Relaxed point defects in RhSnCuS4 (P4122)

Each is one defect in a periodic cell, named by the atoms that it adds and removes. Nearby atoms may have rearranged, and its site needn't be the most stable one. Unless it was free, the lattice is the bulk crystal's, which may come from another functional.

Sn in place of one S atom (Cu8Rh8S31Sn9, charge -2), loosely relaxed in r2SCAN+rVV10:
56
Lattice="7.1464 7.1464 0 -7.1464 7.1464 0 0 0 10.1094" pbc="T T T"
S 1.665 3.465 0.039
Sn -3.566 8.884 0.032
S 1.63 10.588 0.008
S 5.47 7.229 0.146
S -1.671 7.229 0.16
Cu 1.668 12.538 1.221
Cu 1.752 5.419 1.266
S -0.067 1.698 2.368
Sn -1.749 3.61 2.497
S -3.599 5.317 2.481
S 3.711 5.465 2.491
Rh -1.802 7.085 2.522
Rh 5.423 7.186 2.527
Sn 0.173 8.706 2.461
Sn -1.68 10.722 2.5
S -3.504 8.78 2.561
S 3.75 8.831 2.571
S -0.073 5.481 2.666
S -0.046 12.71 2.675
Cu 1.709 1.73 3.766
Cu 2.065 8.916 4.035
S -1.684 7.064 4.867
S 5.493 7.113 4.909
S 1.675 3.685 5.018
Sn -3.581 5.436 5.032
S -1.669 3.712 5.081
Rh 0.01 5.409 5.051
Sn 3.605 5.393 5.054
S 1.702 10.878 5.061
Rh 0 12.576 5.06
S -5.491 7.104 5.199
S 1.727 7.054 5.23
S -1.71 10.878 5.155
Cu -1.794 8.874 6.243
Cu -1.729 1.767 6.32
S 0.065 5.475 7.435
S 0.043 12.643 7.443
S -3.698 8.812 7.54
S 0.061 8.81 7.519
S 3.456 8.824 7.538
Sn 1.747 3.569 7.585
S -3.704 5.471 7.622
S 3.449 5.473 7.641
Rh 1.755 7.13 7.572
Rh -5.413 7.154 7.578
Sn 1.683 10.709 7.582
S 0.057 1.676 7.722
Cu -1.758 5.45 8.834
Cu 5.387 5.427 8.839
S -1.692 3.47 10.037
S -5.489 7.219 9.954
S 1.64 7.226 9.953
Rh -0.013 8.891 10.02
S -1.699 10.595 9.983
Rh -0.01 1.76 10.099
Sn 3.548 8.886 10.099

Sn in place of one S atom (Cu8Rh8S31Sn9, charge -1, atomic moments summing to 0.8 μB), loosely relaxed in r2SCAN+rVV10:
56
Lattice="7.1464 7.1464 0 -7.1464 7.1464 0 0 0 10.1094" pbc="T T T"
S 1.664 3.461 0.043
Sn -3.596 8.861 0.018
S 1.628 10.609 0.013
S 5.465 7.233 0.139
S -1.676 7.242 0.17
Cu 1.684 12.537 1.242
Cu 1.732 5.424 1.263
S -0.056 1.685 2.365
Sn -1.736 10.741 2.4
Sn -1.738 3.605 2.503
S -3.574 5.349 2.485
S 3.692 5.478 2.484
Rh -1.79 7.107 2.546
Rh 5.421 7.169 2.52
Sn 0.204 8.677 2.488
S -3.477 8.804 2.564
S 3.765 8.827 2.571
S -0.073 5.487 2.681
S -0.05 12.673 2.66
Cu 1.724 1.738 3.767
Cu 2.092 8.913 4.05
S -1.677 7.069 4.895
S 5.489 7.087 4.898
S 1.671 3.683 5.023
Sn -3.573 5.432 5.039
Rh -0.003 12.554 5.035
S -1.663 3.706 5.086
Rh 0.012 5.409 5.061
Sn 3.606 5.367 5.058
S -1.677 10.833 5.092
S 1.707 10.87 5.059
S -5.491 7.094 5.188
S 1.731 7.051 5.243
Cu -1.739 1.745 6.313
Cu -1.776 8.881 6.288
S 0.068 5.476 7.441
S 0.048 12.635 7.417
S -3.712 8.809 7.544
S 3.451 8.823 7.544
Sn 1.735 3.568 7.59
S -3.701 5.474 7.623
S 3.449 5.471 7.638
Rh -5.42 7.148 7.568
Rh 1.753 7.132 7.579
S 0.069 8.801 7.581
Sn 1.699 10.717 7.584
S 0.049 1.671 7.716
Cu -1.752 5.457 8.839
Cu 5.4 5.461 8.81
S -5.508 7.206 9.947
S -1.746 10.622 9.941
S -1.688 3.475 10.044
S 1.625 7.25 9.977
Rh -0.047 8.948 10.041
Rh -0.016 1.758 10.095
Sn 3.551 8.897 10.097

Sn in place of one Cu atom (Cu7Rh8S32Sn9, charge +3), loosely relaxed in r2SCAN+rVV10:
56
Lattice="7.1464 7.1464 0 -7.1464 7.1464 0 0 0 10.1094" pbc="T T T"
Rh 0.005 8.876 0.008
S 1.708 3.425 0.116
S 5.475 7.191 0.132
S 1.679 10.585 0.053
S -1.65 7.193 0.155
Cu -5.404 5.411 1.228
Cu 1.75 5.435 1.284
S -0.179 1.671 2.293
S -0.048 8.794 2.385
Sn -1.86 3.656 2.454
S -3.51 5.52 2.526
S 3.708 5.463 2.497
Rh 5.397 7.144 2.525
S -3.357 8.828 2.496
Sn -1.622 10.785 2.502
Rh -1.742 7.131 2.55
S 3.686 8.818 2.552
S -0.079 5.465 2.661
S -0.024 12.668 2.671
Sn -5.419 8.865 3.78
Cu 1.746 8.876 3.783
S -1.673 7.063 4.916
S 5.523 7.12 4.909
S -1.626 3.629 5.046
Rh -0.012 5.392 5.026
S 1.674 10.827 5.031
S 1.678 3.764 5.085
Sn -3.489 5.283 5.118
Sn 3.642 5.506 5.066
S -1.676 10.849 5.07
Rh 0.001 12.541 5.052
S 1.656 7.074 5.197
S -5.472 6.963 5.287
Cu -1.723 8.892 6.308
Cu 5.405 8.886 6.371
S 0.049 5.489 7.421
S 0.045 12.622 7.444
S -3.722 8.849 7.472
S 3.433 8.821 7.532
S -3.704 5.465 7.642
S 3.443 5.483 7.619
Rh 1.729 7.145 7.57
Rh -5.415 7.159 7.594
Sn 1.695 10.703 7.609
S 0.062 1.679 7.741
Sn 1.708 3.623 7.724
S 0.042 8.798 7.735
Cu -1.738 5.414 8.837
Cu 5.398 5.397 8.839
S -5.463 7.213 9.949
S -1.68 3.441 10.038
S 1.659 7.195 9.951
Sn -3.517 8.853 9.971
Rh 0.015 1.731 10.098
Sn 3.562 8.847 10.081
S -1.66 10.585 10.062

Sn in place of one Cu atom (Cu7Rh8S32Sn9, charge +1), loosely relaxed in r2SCAN+rVV10:
56
Lattice="7.1464 7.1464 0 -7.1464 7.1464 0 0 0 10.1094" pbc="T T T"
Sn 3.561 8.874 0
S 1.684 10.604 0.045
S 1.697 3.428 0.09
S -1.612 7.182 0.098
S 5.46 7.201 0.133
Cu -5.399 5.421 1.259
Cu 1.755 5.417 1.283
S -0.2 1.649 2.291
S -3.224 8.784 2.339
S -0.011 8.798 2.356
Sn -1.793 3.627 2.498
S 3.694 5.432 2.503
S -3.465 5.499 2.486
Rh -1.678 7.124 2.467
Rh 5.371 7.133 2.517
Sn -1.644 10.753 2.475
S 3.681 8.814 2.569
S -0.038 5.44 2.694
S -0.035 12.645 2.677
Sn -5.301 8.904 3.827
Cu 1.742 8.884 3.782
S -1.737 7.126 4.871
S 5.502 7.088 4.909
S 1.662 10.805 5.029
S -1.655 3.686 5.09
Sn -3.536 5.349 5.083
Rh -0.042 5.489 5.096
Sn 3.597 5.489 5.085
S -1.757 10.796 5.051
Rh -0.041 12.466 5.08
S 1.596 3.929 5.153
S 1.651 7.129 5.223
S -5.553 6.875 5.336
Cu -1.731 1.736 6.337
Cu -1.752 8.887 6.313
S 0.043 5.524 7.457
S -3.736 8.825 7.467
S 3.462 8.816 7.55
S 0.044 12.574 7.462
S -3.689 5.447 7.647
Rh -5.422 7.103 7.618
Rh 1.741 7.161 7.595
Sn 1.733 10.691 7.594
S 0.07 1.655 7.723
Sn 1.703 3.622 7.688
S 3.458 5.483 7.651
S 0.05 8.808 7.715
Cu -1.735 5.39 8.839
Cu 5.402 5.413 8.844
S -5.464 7.229 9.988
S 1.672 7.205 9.969
Sn -3.506 8.859 9.959
S -1.646 10.61 10.016
Rh -0.01 1.74 10.093
S -1.684 3.448 10.05
Rh 0.023 8.889 10.092

Sn in place of one Cu atom (Cu7Rh8S32Sn9, charge +2, atomic moments summing to 0.8 μB), loosely relaxed in r2SCAN+rVV10:
56
Lattice="7.1464 7.1464 0 -7.1464 7.1464 0 0 0 10.1094" pbc="T T T"
S 1.677 10.596 0.049
S 1.699 3.424 0.105
S -1.634 7.188 0.131
S 5.46 7.195 0.128
Cu -5.403 5.416 1.245
Cu 1.753 5.424 1.281
S -0.213 1.665 2.278
S -3.28 8.814 2.43
S -0.025 8.797 2.371
Sn -1.836 3.644 2.471
S 3.701 5.444 2.502
S -3.49 5.514 2.51
Rh -1.709 7.132 2.514
Rh 5.378 7.137 2.517
Sn -1.624 10.773 2.49
S 3.679 8.815 2.556
S -0.059 5.45 2.674
S -0.029 12.661 2.676
Sn -5.384 8.881 3.784
Cu 1.745 8.88 3.784
S -1.697 7.089 4.898
S 5.515 7.107 4.905
S 1.668 10.816 5.03
S -1.637 3.654 5.063
S 1.651 3.846 5.122
Sn -3.507 5.311 5.105
Rh -0.019 5.432 5.057
Sn 3.624 5.5 5.077
S -1.707 10.829 5.063
Rh -0.014 12.512 5.068
S 1.655 7.101 5.209
S -5.498 6.92 5.317
Cu -1.734 8.891 6.309
Cu -1.736 1.737 6.354
S 0.044 5.502 7.438
S -3.726 8.838 7.477
S 3.446 8.814 7.538
S 0.048 12.597 7.456
S -3.696 5.455 7.648
S 3.454 5.482 7.636
Rh -5.415 7.13 7.608
Rh 1.734 7.145 7.581
Sn 1.715 10.695 7.601
S 0.069 1.667 7.727
Sn 1.709 3.622 7.707
S 0.047 8.801 7.724
Cu -1.739 5.406 8.838
Cu -1.745 12.547 8.841
S -1.688 3.448 10.04
S -5.469 7.223 9.972
S 1.664 7.201 9.959
Sn -3.515 8.856 9.976
S -1.654 10.596 10.042
Rh -0.007 1.737 10.09
Rh 0.009 8.882 10.104
Sn 3.557 8.862 10.092

Sn in place of one Rh atom (Cu8Rh7S32Sn9, charge +1), relaxed in r2SCAN+rVV10:
56
Lattice="7.1464 7.1464 0 -7.1464 7.1464 0 0 0 10.1094" pbc="T T T"
S 1.8 3.564 0.048
Sn 3.52 8.878 0.02
S 1.656 10.599 0.037
S -1.642 7.207 0.143
S 5.351 7.105 0.177
Cu 1.737 5.49 1.329
Cu 1.724 12.507 1.298
S -0.057 8.803 2.382
S -0.085 1.657 2.528
S -3.465 5.477 2.496
S 3.692 5.469 2.508
Rh -1.743 7.139 2.525
Rh 5.385 7.135 2.55
S -3.447 8.814 2.537
Sn -1.725 10.706 2.534
Sn -1.767 3.587 2.555
S 3.69 8.818 2.573
S -0.082 5.469 2.683
S -0.077 12.62 2.682
Cu -5.348 8.875 3.81
Cu 1.735 8.883 3.788
S -1.665 7.082 4.905
S 5.473 7.072 4.914
S 1.685 3.696 5.003
S 1.676 10.841 5.013
S -1.683 3.698 5.103
Sn -3.571 5.414 5.052
Rh 0.002 5.404 5.053
Sn 3.573 5.414 5.054
S -1.673 10.841 5.092
Rh 0.001 12.549 5.052
S -5.47 7.071 5.194
S 1.668 7.082 5.203
Cu -1.73 8.886 6.32
Cu 5.349 8.874 6.298
S 0.084 5.469 7.424
S 0.081 12.62 7.422
S -3.686 8.818 7.534
S 0.087 1.658 7.578
Sn 1.77 3.586 7.552
S -3.69 5.47 7.599
S 3.467 5.476 7.61
Rh -5.382 7.137 7.557
Rh 1.745 7.138 7.582
S 3.448 8.814 7.571
Sn 1.728 10.707 7.571
S 0.061 8.803 7.726
Cu -1.734 5.49 8.777
Cu -1.721 12.508 8.802
S -5.348 7.106 9.929
S 1.644 7.208 9.964
Sn 0.001 1.737 10.108
S -1.797 3.565 10.058
Sn -3.516 8.878 10.087
Rh 0.001 8.89 10.108
S -1.653 10.6 10.068

Sn in place of one Rh atom (Cu8Rh7S32Sn9, charge -1), loosely relaxed in r2SCAN+rVV10:
56
Lattice="7.1464 7.1464 0 -7.1464 7.1464 0 0 0 10.1094" pbc="T T T"
Sn 0.002 1.723 -0.001
S 1.889 3.634 0.034
Sn -3.565 8.876 0.005
Rh -0.005 8.893 0
S 1.656 10.571 0.033
S 5.306 7.048 0.173
S -1.649 7.227 0.154
Cu 1.781 5.532 1.299
Cu 1.766 12.454 1.288
S -0.062 8.812 2.377
Sn -1.733 3.58 2.529
S -3.461 5.472 2.508
S 3.687 5.464 2.502
Rh -1.741 7.145 2.53
Sn -1.744 10.703 2.536
S -0.082 1.654 2.611
Rh 5.383 7.119 2.563
S -3.467 8.814 2.573
S 3.69 8.816 2.566
S -0.056 5.485 2.671
S -0.07 12.603 2.675
Cu 1.713 8.889 3.786
Cu 1.741 1.745 3.896
S -1.653 7.106 4.912
S 5.476 7.066 4.917
S 1.684 3.711 5.01
Sn -3.567 5.419 5.047
S 1.667 10.822 5.017
S -1.681 3.711 5.096
Rh 0.001 5.418 5.053
Sn 3.57 5.417 5.058
S -1.663 10.82 5.089
Rh 0.002 12.536 5.053
S -5.474 7.066 5.191
S 1.656 7.104 5.194
Cu -1.736 1.748 6.212
Cu -1.708 8.889 6.323
S 0.059 5.485 7.435
S 0.074 12.604 7.43
S 0.086 1.653 7.498
Rh -5.379 7.119 7.544
S -3.687 8.816 7.54
S 3.47 8.814 7.533
Sn 1.735 3.579 7.576
S -3.685 5.463 7.602
S 3.462 5.47 7.598
Rh 1.744 7.145 7.576
Sn 1.747 10.703 7.57
S 0.067 8.812 7.732
Cu -1.779 5.53 8.804
Cu -1.763 12.458 8.814
S -5.301 7.048 9.934
S 1.648 7.233 9.952
S -1.883 3.633 10.071
Sn 3.57 8.875 10.101
S -1.656 10.578 10.073
